Relaxed structures: amorphous Co44Fe30B19Ta7

A learned potential made each cell by melting and quenching, and DFT then relaxed it at 0 K.

A cell of the glass, with its volume free (19 B, 44 Co, 30 Fe and 7 Ta atoms), relaxed in r2SCAN:
100
Lattice="10.1885 0 0 0 10.1885 0 0 0 10.1885" pbc="T T T"
Fe 9.894 2.668 0.149
Fe 7.712 7.073 0.136
Fe 3.85 3.178 0.24
Fe 1.635 4.274 0.158
Co 10.06 5.967 0.151
Fe 8.796 0.546 0.327
Fe 2.466 8.935 0.32
Fe 9.992 8.449 0.419
Co 5.389 8.883 0.443
Fe 2.268 1.401 0.579
B 7.724 9.05 0.63
Co 5.142 1.244 1.01
Co 5.621 6.274 1.163
B 0.24 0.941 1.381
Co 7.54 2.653 1.438
B 3.738 10.053 1.5
Co 1.524 7.155 1.61
Co 7.004 0.3 1.897
B 2.833 3.549 1.936
Co 9.488 4.146 1.949
Co 3.45 5.499 1.878
Co 7.553 5.415 2.128
Co 3.892 8.015 2.107
Ta 5.322 3.852 2.176
Co 9.248 7.023 2.229
Fe 1.569 9.96 2.311
Co 9.178 9.502 2.409
Fe 1.176 2.469 2.476
Co 1.282 5.01 2.486
Ta 6.687 8.084 2.642
Co 3.572 1.71 2.684
Fe 9.134 1.725 2.931
Fe 5.024 10.146 3.435
Fe 6.361 1.966 3.509
Co 5.022 6.147 3.63
Co 0.818 8.114 3.698
Co 7.963 3.715 3.767
Co 3.074 3.974 3.907
Fe 2.711 6.612 3.907
B 4.635 8.094 3.985
Fe 2.898 9.266 4.107
Ta 9.886 5.875 4.337
Co 7.361 6.234 4.306
Fe 7.729 0.242 4.397
Co 0.426 3.501 4.363
Fe 8.637 8.281 4.439
Fe 0.223 0.035 4.568
Co 2.18 1.41 4.686
Fe 5.835 4.317 4.794
Fe 4.442 2.304 5.029
B 1.719 4.942 5.115
Co 6.09 8.788 5.228
B 5.836 0.739 5.395
B 0.127 7.945 5.669
Co 3.942 7.609 5.834
Ta 9.447 2.095 5.937
Co 6.974 2.462 5.9
Fe 8.076 4.636 5.961
Fe 3.772 5.149 5.96
Co 1.658 6.735 6.043
Co 4.062 10.038 6.095
Co 2.095 3.32 6.233
Co 1.743 9.114 6.152
Fe 6.114 6.551 6.318
Co 8.625 6.987 6.375
Co 9.413 9.497 6.614
B 3.228 1.592 6.704
Co 0.073 4.843 6.695
B 7.454 8.532 6.676
Co 7.161 0.247 6.908
B 4.014 3.218 6.935
Co 1.306 1.011 7.011
Co 5.176 1.631 7.417
Ta 6.058 4.242 7.555
B 4.202 6.578 7.612
Fe 5.411 8.558 7.78
Fe 0.144 7.429 7.904
B 7.096 1.959 7.987
Co 8.49 3.407 8.032
B 7.249 7.37 7.997
Co 2.817 8.151 8
Co 0.671 3.092 8.107
Fe 1.716 5.643 8.245
Fe 9.197 1.079 8.281
Co 8.372 5.796 8.315
Co 3.79 4.615 8.445
Co 2.822 2.461 8.501
Co 8.306 8.914 8.739
Fe 0.85 9.587 8.766
B 9.927 4.595 8.934
Fe 5.822 6.371 8.911
Ta 3.819 0.233 9.002
B 1.093 1.405 9.043
Co 6.594 0.377 9.361
B 7.889 2.203 9.623
Co 5.972 2.753 9.582
B 1.378 7.445 9.557
Ta 3.547 6.668 9.95
B 5.3 4.683 9.982
Fe 7.622 4.493 10.121

A cell of the glass, with its volume free (19 B, 44 Co, 30 Fe and 7 Ta atoms), relaxed in r2SCAN:
100
Lattice="10.1952 0 0 0 10.1952 0 0 0 10.1952" pbc="T T T"
B 2.43 0.161 0.023
Co 1.111 1.869 0.1
Co 4.212 4.481 0.083
Fe 7.496 2.995 0.185
Co 6.086 0.899 0.295
Co 3.633 1.731 0.441
Fe 0.219 10.142 0.747
Fe 6.492 5.232 0.786
Fe 7.687 7.458 0.846
Co 4.179 9.521 0.844
Co 5.016 7.074 0.866
Co 9.958 7.689 1.146
Co 9.651 3.361 1.19
Co 2.003 8.637 1.24
Co 8.38 1.064 1.364
Co 0.662 5.502 1.458
Fe 2.828 6.482 1.612
Ta 2.263 3.522 1.805
B 8.717 9.294 1.755
Ta 5.386 3.057 1.851
Co 6.654 9.311 1.896
Co 8.585 5.613 2.229
B 6.843 1.296 2.441
Fe 4.946 0.591 2.628
Ta 2.373 0.538 2.708
Fe 7.838 3.235 2.696
Fe 0.043 1.722 2.817
Co 6.291 6.929 2.844
B 6.657 4.942 2.906
Co 4.402 5.206 2.887
Fe 4.318 8.44 2.984
Co 0.187 9.288 2.952
B 1.846 5.448 3.173
Fe 8.332 7.92 3.343
Co 0.423 6.97 3.428
Co 8.363 0.396 3.664
Co 3.834 2.438 3.688
Ta 0.048 4.238 3.817
B 1.725 2.551 3.91
Fe 2.98 6.845 4.063
Co 6.26 1.702 4.343
B 0.217 0.24 4.509
Co 7.962 5.659 4.475
Fe 6.42 9.254 4.535
Co 5.901 4.109 4.569
Fe 1.865 8.828 4.671
Co 4.265 0.159 4.91
Co 8.223 2.944 4.855
Ta 2.966 4.377 5.038
Co 5.386 6.676 4.96
B 4.023 8.382 5.089
Co 0.109 2.066 5.295
Co 9.369 8.693 5.276
B 7.374 7.563 5.46
Fe 0.881 5.989 5.613
Fe 2.418 1.586 5.708
Fe 4.686 2.517 5.902
Fe 8.399 0.663 6.023
Co 9.097 4.496 6.397
Co 3.34 6.947 6.371
Co 0.796 10.118 6.403
Fe 6.873 5.759 6.601
Co 6.064 0.7 6.697
Co 6.869 3.066 6.657
Co 9.001 6.95 6.695
Co 1.148 3.568 6.78
B 4.074 0.803 6.88
B 8.982 2.557 6.861
Co 4.805 4.663 6.913
Co 2.947 9.358 6.866
Ta 5.402 8.392 7.003
B 3.134 3.277 7.175
Fe 1.246 7.682 7.224
Co 7.758 9.04 7.418
B 9.753 8.995 7.463
Fe 2.748 5.42 7.929
Fe 10.037 1.135 8.087
Co 0.422 5.468 8.113
B 8.578 5.508 8.084
Fe 2.374 1.224 8.168
Fe 7.71 1.668 8.405
B 6.445 0.088 8.543
Ta 4.997 2.538 8.637
Fe 6.851 4.416 8.622
Co 5.022 6.319 8.576
Co 4.42 0.114 8.73
Fe 9.505 3.445 8.741
Fe 7.23 6.936 8.754
Co 1.109 9.39 8.907
Fe 9.498 7.521 8.981
Fe 3.35 8.183 8.986
Co 2.33 3.415 9.052
Co 1.482 6.973 9.713
Fe 5.93 8.662 9.69
Fe 8.261 9.623 9.735
B 3.449 6.291 9.812
B 9.262 1.711 9.958
B 0.742 4.187 10.086
Co 8.897 5.397 10.093
B 2.208 5.122 10.185

A cell of the glass, with its volume free (19 B, 44 Co, 30 Fe and 7 Ta atoms), relaxed in r2SCAN:
100
Lattice="10.1852 0 0 0 10.1852 0 0 0 10.1852" pbc="T T T"
B 1.736 5.906 0.093
Co 2.421 0.728 0.318
Co 4.744 5.952 0.403
Fe 3.765 2.676 0.602
Co 8.508 3.11 0.659
Fe 0.915 4.111 0.662
B 9.134 9.081 1.015
Co 2.913 7.181 1.114
Fe 0.487 1.957 1.224
Ta 7.053 6.096 1.217
Co 3.978 9.246 1.165
Co 6.53 1.903 1.406
B 5.912 10.116 1.359
B 5.196 7.626 1.512
Co 7.187 8.659 1.586
Co 8.633 0.697 1.741
Co 9.207 7.238 1.722
Co 2.847 4.809 1.899
B 7.062 3.781 1.975
Fe 0.958 6.227 2.039
Ta 1.13 9.284 1.962
Co 5.053 4.045 2.099
Fe 9.047 4.695 2.167
Co 4.467 1.142 2.352
Fe 2.427 2.432 2.607
Fe 4.667 6.2 3.036
Fe 8.313 2.582 3.232
Fe 5.011 8.889 3.218
Co 9.096 9.036 3.306
Co 6.806 0.252 3.35
Co 0.349 1.129 3.369
Co 2.843 7.998 3.408
Fe 6.961 5.081 3.612
Co 2.72 0.174 3.73
B 2.448 5.924 3.697
Fe 7.167 7.64 3.687
Co 5.848 2.711 3.814
Ta 0.701 4.105 3.77
Fe 9.05 6.219 3.935
B 8.667 0.657 4.024
B 3.778 2.029 4.171
Fe 0.849 7.379 4.163
Co 3.338 4.127 4.384
Co 4.993 0.532 4.913
B 5.819 6.602 4.854
Co 1.81 2.156 5.005
B 3.748 9.006 5.023
B 9.04 8.01 5.052
Co 5.416 4.723 5.236
Co 8.222 4.024 5.31
Fe 3.772 6.792 5.342
Fe 0.32 9.811 5.287
Fe 9.544 1.914 5.351
Fe 7.151 1.764 5.506
Co 5.825 8.544 5.47
B 9.841 5.178 5.572
Fe 7.905 9.622 5.574
Co 1.791 5.556 5.79
Fe 7.588 6.497 5.989
Co 2.895 0.475 6.114
Fe 4.495 2.578 6.067
Co 2.037 8.28 6.073
Co 10.02 6.907 6.323
Co 0.28 3.606 6.559
B 8.536 2.778 6.998
Co 3.822 4.916 7.044
Co 2.429 3.176 7.063
Co 5.448 6.709 7.122
Fe 0.793 1.211 7.229
Fe 4.24 8.914 7.165
Ta 6.507 4.009 7.321
Co 8.483 0.782 7.537
Co 9.719 8.928 7.546
Ta 5.863 0.609 7.563
Fe 8.864 5.06 7.554
B 1.13 7.485 7.733
Co 7.11 8.531 7.658
Co 1.871 9.407 8.233
Fe 3.284 1.135 8.266
Fe 1.087 5.346 8.269
B 9.682 6.909 8.294
Co 4.65 2.916 8.493
Ta 3.213 7.08 8.649
B 4.996 5.296 8.691
Co 9.599 3.056 8.782
Co 6.922 6.09 8.878
Fe 7.266 2.126 9.09
Co 1.638 2.585 9.175
B 7.897 4.348 9.343
B 3.744 9.47 9.27
Fe 3.13 4.518 9.475
Ta 10.026 0.277 9.59
Fe 8.343 7.916 9.588
Fe 5.636 8.321 9.632
Co 7.389 10.115 9.846
Co 9.368 5.623 9.95
Fe 0.662 7.684 9.852
Co 5.008 0.802 9.963
Co 6.041 3.945 10.103
B 2.32 8.865 10.172

A cell of the glass, with its volume free (19 B, 44 Co, 30 Fe and 7 Ta atoms), relaxed in r2SCAN:
100
Lattice="10.1982 0 0 0 10.1982 0 0 0 10.1982" pbc="T T T"
Fe 3.291 1.957 0.007
Co 0.391 7.041 0.001
Co 8.691 8.616 0.122
Co 2.521 8.289 0.498
Co 5.654 2.363 0.648
Co 4.052 4.265 0.574
Co 0.46 2.924 0.67
Fe 6.546 10.195 0.681
Fe 7.993 3.426 0.76
Ta 9.29 0.885 0.872
Co 6.699 7.422 0.917
Co 6.214 4.975 1.054
Co 4.161 0.085 1.217
Co 1.883 0.478 1.184
Fe 4.258 6.617 1.238
B 7.294 1.705 1.68
Fe 9.681 4.872 1.682
Co 2.16 3.988 1.854
Co 8.821 7.012 1.969
Ta 0.348 8.84 1.969
Ta 1.595 6.394 2.244
Fe 3.837 2.3 2.377
Co 7.819 9.215 2.354
Fe 5.285 8.578 2.539
B 5.784 6.367 2.64
Fe 1.128 1.79 2.885
Fe 9.011 2.608 2.943
Co 4.568 4.538 2.933
Co 2.834 8.613 2.903
Co 5.82 0.722 2.971
Fe 6.469 3.076 3.027
B 7.869 0.908 3.088
Co 7.536 5.109 3.089
B 2.714 5.023 3.681
B 8.957 8.242 3.661
Fe 0.552 4.235 3.761
Fe 3.566 0.372 3.88
Co 3.953 6.719 3.891
Co 7.062 7.384 3.918
Fe 9.553 6.25 4.057
Ta 9.665 0.204 4.318
Co 2.501 3.089 4.322
B 5.831 5.714 4.265
Co 0.859 8.196 4.435
Co 4.78 2.448 4.698
Co 7.281 9.65 4.654
B 0.07 2.389 4.782
Co 8.657 3.927 4.859
B 5.466 0.593 4.995
Fe 7.262 1.828 5.014
Co 5.082 8.81 4.956
Co 1.724 5.917 5.256
B 7.547 5.969 5.271
Fe 1.784 1.023 5.382
Fe 3.995 4.748 5.413
Co 6.417 4.247 5.521
Fe 9.008 7.99 5.665
Ta 2.824 8.291 5.831
Co 5.349 6.521 6.098
B 10.064 1.415 6.339
Fe 9.444 5.534 6.403
Fe 3.941 0.5 6.451
Co 0.505 3.389 6.531
B 0.657 7.364 6.48
Co 3.125 2.892 6.6
Fe 6.968 8.114 6.575
B 2.1 4.588 6.661
Co 0.592 9.497 6.774
Co 8.548 0.09 6.855
Fe 6.264 0.247 6.854
Co 5.602 2.49 6.964
Fe 8.18 2.839 6.998
B 5.559 4.734 7.34
Co 7.366 5.762 7.385
Fe 3.472 5.805 7.623
Fe 4.802 8.403 7.667
Co 1.836 1.146 7.753
Fe 9.287 7.846 8.046
B 3.709 1.797 8.126
Fe 0.805 5.744 8.087
Co 1.936 7.771 8.211
Co 9.877 1.58 8.432
B 6.862 7.337 8.555
Co 4.501 3.602 8.673
Ta 1.908 3.533 8.812
Fe 9.38 3.831 8.835
Fe 7.067 9.297 8.774
Co 6.816 3.885 8.928
Fe 3.135 9.817 8.882
B 8.935 10.054 8.869
Co 5.192 0.795 9.006
Co 7.491 1.564 8.973
Co 5.383 6.061 9.088
B 3.672 7.356 9.209
Fe 0.692 9.461 9.436
B 1.21 1.356 9.727
Ta 8.274 5.924 9.826
Co 2.534 5.877 9.933
Co 5.015 8.572 10.053
B 0.648 4.996 10.183
